Relaxed structures from a DFT study of the gas-phase oxidative addition CoCp(CO) + SiH4 → CoH(SiH3)Cp(CO)

They can include metastable forms and fragments. Learned potentials proposed many of the starting structures.

A free molecule (6 C, 1 Co, 9 H, 1 O and 1 Si atoms, singlet), relaxed in ωB97X-D3(BJ):
18
pbc="F F F"
Co 0.413 -0.198 -0.248
C 0.787 1.856 -0.402
H 1.449 2.328 -1.126
C 1.152 1.373 0.886
H 2.15 1.411 1.322
C -0.008 0.816 1.516
H -0.048 0.367 2.507
C -1.09 0.933 0.601
H -2.117 0.612 0.771
C -0.594 1.56 -0.589
H -1.177 1.764 -1.486
C 1.679 -1.378 -0.086
O 2.509 -2.158 0.008
H 0.235 -0.652 -1.627
Si -1.043 -1.847 -0.489
H -0.502 -3.077 -1.131
H -2.242 -1.435 -1.275
H -1.554 -2.273 0.85
